Relaxed point defects in Hg5Te8K16 (P4/mmm)

Each is one defect in a periodic cell, named by the atoms that it adds and removes. Nearby atoms may have rearranged, and its site needn't be the most stable one. Unless it was free, the lattice is the bulk crystal's, which may come from another functional.

One Te vacancy (Hg20K64Te31, net moment 2 μB), relaxed in r2SCAN+rVV10:
115
Lattice="11.4484 0 0 0 11.4484 0 0 0 33.3767" pbc="T T T"
Te 8.586 2.862 0
Hg 5.732 5.732 0
Hg 11.44 5.732 0
Te 2.862 8.586 0
Te 8.586 8.586 0
Hg 5.732 11.44 0
Hg 11.44 11.44 0
K 8.586 5.754 2.223
K 5.754 8.586 2.223
K 11.418 8.586 2.223
K 8.586 11.418 2.223
K 5.942 2.862 2.299
K 11.23 2.862 2.299
K 2.862 5.942 2.299
K 2.862 11.23 2.299
Te 2.862 2.862 4.097
Hg 5.771 5.771 4.302
Hg 11.402 5.771 4.302
Hg 5.771 11.402 4.302
Hg 11.402 11.402 4.302
Te 8.586 8.586 4.499
Te 8.586 2.862 4.567
Te 2.862 8.586 4.567
K 2.862 0.073 6.426
K 0.073 2.862 6.426
K 5.651 2.862 6.426
K 2.862 5.651 6.426
K 8.586 5.738 6.5
K 5.738 8.586 6.5
K 11.435 8.586 6.5
K 8.586 11.435 6.5
Hg 8.586 2.862 8.447
Hg 2.862 8.586 8.447
Te 0.017 0.017 8.508
Te 5.707 0.017 8.508
Te 0.017 5.707 8.508
Te 5.707 5.707 8.508
Hg 8.586 8.586 8.542
Hg 2.862 2.862 8.603
K 8.586 0.016 10.585
K 5.765 2.862 10.586
K 11.408 2.862 10.586
K 8.586 5.708 10.585
K 2.862 5.765 10.586
K 0.016 8.586 10.585
K 5.708 8.586 10.585
K 2.862 11.408 10.586
Te 2.862 2.862 12.573
Te 8.586 8.586 12.623
Te 8.586 2.862 12.66
Te 2.862 8.586 12.66
K 2.862 0.008 14.652
K 0.008 2.862 14.652
K 5.716 2.862 14.652
K 2.862 5.716 14.652
K 8.586 5.726 14.664
K 5.726 8.586 14.664
K 11.446 8.586 14.664
K 8.586 11.446 14.664
Te 0.006 0.006 16.688
Te 5.718 0.006 16.688
Te 0.006 5.718 16.688
Te 5.718 5.718 16.688
K 2.862 0.008 18.725
K 0.008 2.862 18.725
K 5.716 2.862 18.725
K 2.862 5.716 18.725
K 8.586 5.726 18.713
K 5.726 8.586 18.713
K 11.446 8.586 18.713
K 8.586 11.446 18.713
Te 8.586 2.862 20.717
Te 2.862 8.586 20.717
Te 2.862 2.862 20.803
Te 8.586 8.586 20.754
K 8.586 0.016 22.792
K 5.765 2.862 22.791
K 11.408 2.862 22.791
K 8.586 5.708 22.792
K 2.862 5.765 22.791
K 0.016 8.586 22.792
K 5.708 8.586 22.792
K 2.862 11.408 22.791
Hg 2.862 2.862 24.773
Hg 8.586 8.586 24.835
Te 0.017 0.017 24.868
Te 5.707 0.017 24.868
Hg 8.586 2.862 24.929
Te 0.017 5.707 24.868
Te 5.707 5.707 24.868
Hg 2.862 8.586 24.929
K 8.586 5.738 26.876
K 5.738 8.586 26.876
K 11.435 8.586 26.876
K 8.586 11.435 26.876
K 2.862 0.073 26.951
K 0.073 2.862 26.951
K 5.651 2.862 26.951
K 2.862 5.651 26.951
Te 8.586 2.862 28.81
Te 2.862 8.586 28.81
Te 8.586 8.586 28.878
Hg 5.771 5.771 29.075
Hg 11.402 5.771 29.075
Hg 5.771 11.402 29.075
Hg 11.402 11.402 29.075
Te 2.862 2.862 29.279
K 5.942 2.862 31.078
K 11.23 2.862 31.078
K 2.862 5.942 31.078
K 2.862 11.23 31.078
K 8.586 5.754 31.154
K 5.754 8.586 31.154
K 11.418 8.586 31.154
K 8.586 11.418 31.154
